Relaxed surfaces of Sc2OsSn (Fm-3m)

Miller indices refer to the conventional cell with roughly a = 6.5 Å. A slab's termination, or an adsorbate's site, needn't be the most stable one. Unless it was free, the lattice is the bulk crystal's, which may come from another functional.

A (110) slab (4 Os, 8 Sc and 4 Sn atoms), relaxed in r2SCAN:
16
Lattice="4.7424 0 0 0 6.7068 0 0 0 22.0136" pbc="T T F"
Sn 0 3.353 7.323
Sc 2.371 1.562 7.363
Sc 2.371 5.144 7.363
Os 0 0 7.825
Sn 2.371 0 9.749
Os 2.371 3.353 9.737
Sc 0 1.693 9.844
Sc 0 5.014 9.844
Sc 2.371 1.661 12.17
Sc 2.371 5.046 12.17
Os 0 0 12.277
Sn 0 3.353 12.265
Os 2.371 3.353 14.188
Sn 2.371 0 14.691
Sc 0 1.791 14.651
Sc 0 4.916 14.651

A (110) slab with H added as an adsorbate (1 H, 8 Os, 16 Sc and 8 Sn atoms), relaxed in r2SCAN with the first 16 atoms held:
33
Lattice="4.7424 6.7068 0 -4.7424 6.7068 0 0 0 22.0136" pbc="T T F"
Sn 0 3.353 6.073
Sc -2.371 5.144 6.113
Sc 2.371 5.144 6.113
Sc -2.371 8.269 6.113
Sc 2.371 8.269 6.113
Sn 0 10.06 6.073
Os 0 0 6.575
Os 0 6.707 6.575
Os -2.371 3.353 8.487
Os 2.371 3.353 8.487
Sn -2.371 6.707 8.499
Sn 2.371 6.707 8.499
Sc 0 1.693 8.594
Sc 0 5.014 8.594
Sc 0 8.4 8.594
Sc 0 11.721 8.594
Sc -2.248 5.013 10.89
Sc 2.516 5.085 10.937
Sc -2.227 8.328 10.937
Sc 2.495 8.4 10.89
Sn 0.186 3.354 11.004
Os -4.621 6.732 11.035
Os 0.121 6.681 11.035
Sn 0.145 10.06 11.048
Os -2.255 10.06 12.906
Os -2.341 3.354 13.016
Sc 0.304 1.769 13.39
Sc 0.304 4.938 13.39
Sc 0.041 8.495 13.423
Sc 0.041 11.626 13.422
Sn -2.199 6.473 13.453
Sn 2.543 6.94 13.452
H -1.034 3.354 14.161

A (110) slab with H added as an adsorbate (1 H, 8 Os, 16 Sc and 8 Sn atoms), relaxed in r2SCAN with the first 16 atoms held:
33
Lattice="4.7424 6.7068 0 -4.7424 6.7068 0 0 0 22.0136" pbc="T T F"
Sn 0 3.353 6.073
Sc -2.371 5.144 6.113
Sc 2.371 5.144 6.113
Sc -2.371 8.269 6.113
Sc 2.371 8.269 6.113
Sn 0 10.06 6.073
Os 0 0 6.575
Os 0 6.707 6.575
Os -2.371 3.353 8.487
Os 2.371 3.353 8.487
Sn -2.371 6.707 8.499
Sn 2.371 6.707 8.499
Sc 0 1.693 8.594
Sc 0 5.014 8.594
Sc 0 8.4 8.594
Sc 0 11.721 8.594
Sc -2.371 4.977 10.917
Sc 2.371 8.437 10.917
Os 0 0 10.977
Sc 2.371 5.201 10.968
Os 0 6.707 10.977
Sc -2.371 8.212 10.968
Sn 0.095 3.353 11.065
Sn -0.095 10.06 11.065
Os -2.371 3.353 12.979
Os 2.371 3.353 12.958
Sc 0.28 1.679 13.414
Sc 0.28 5.028 13.414
Sc -0.28 8.386 13.414
Sc -0.28 11.734 13.414
Sn -2.371 6.173 13.68
Sn 2.371 7.24 13.68
H 2.371 3.353 14.636

A (110) slab with CO added as an adsorbate (1 C, 1 O, 8 Os, 16 Sc and 8 Sn atoms), relaxed in r2SCAN with the first 16 atoms held:
34
Lattice="4.7424 6.7068 0 -4.7424 6.7068 0 0 0 22.0136" pbc="T T F"
Sn 0 3.353 6.073
Sc -2.371 5.144 6.113
Sc 2.371 5.144 6.113
Sc -2.371 8.269 6.113
Sc 2.371 8.269 6.113
Sn 0 10.06 6.073
Os 0 0 6.575
Os 0 6.707 6.575
Os -2.371 3.353 8.487
Os 2.371 3.353 8.487
Sn -2.371 6.707 8.499
Sn 2.371 6.707 8.499
Sc 0 1.693 8.594
Sc 0 5.014 8.594
Sc 0 8.4 8.594
Sc 0 11.721 8.594
Sc 2.244 5.01 10.814
Sc -2.499 8.401 10.815
Sc -2.506 5.088 10.93
Sc 2.237 8.325 10.931
Os -0.113 6.672 11.054
Os 4.629 6.741 11.053
Sn -0.153 10.059 11.081
Sn -0.152 3.354 11.16
Os 2.18 10.06 12.889
Os 2.346 3.353 13.098
Sn 2.099 6.35 13.383
Sn -2.643 7.062 13.384
Sc 0.004 8.474 13.474
Sc 0.004 11.647 13.472
Sc -0.544 1.787 13.634
Sc -0.545 4.919 13.635
C 1.245 3.353 14.547
O 0.2 3.353 15.222

A (110) slab (8 Os, 16 Sc and 8 Sn atoms), relaxed in r2SCAN with the first 16 atoms held:
32
Lattice="4.7424 6.7068 0 -4.7424 6.7068 0 0 0 22.0136" pbc="T T F"
Sn 0 3.353 6.073
Sc -2.371 5.144 6.113
Sc 2.371 5.144 6.113
Sc -2.371 8.269 6.113
Sc 2.371 8.269 6.113
Sn 0 10.06 6.073
Os 0 0 6.575
Os 0 6.707 6.575
Os -2.371 3.353 8.487
Os 2.371 3.353 8.487
Sn -2.371 6.707 8.499
Sn 2.371 6.707 8.499
Sc 0 1.693 8.594
Sc 0 5.014 8.594
Sc 0 8.4 8.594
Sc 0 11.721 8.594
Sc 2.285 4.988 10.881
Sc -2.458 8.424 10.882
Sc -2.485 5.123 10.951
Os -0.098 6.666 11.011
Os 4.644 6.747 11.01
Sc 2.258 8.29 10.951
Sn -0.078 10.059 11.044
Sn -0.162 3.354 11.051
Os 2.246 10.06 12.909
Os -2.334 10.06 12.956
Sc -0.426 1.728 13.416
Sc -0.427 4.978 13.417
Sc 0.044 8.465 13.417
Sc 0.043 11.655 13.415
Sn 2.177 6.284 13.513
Sn -2.565 7.129 13.515
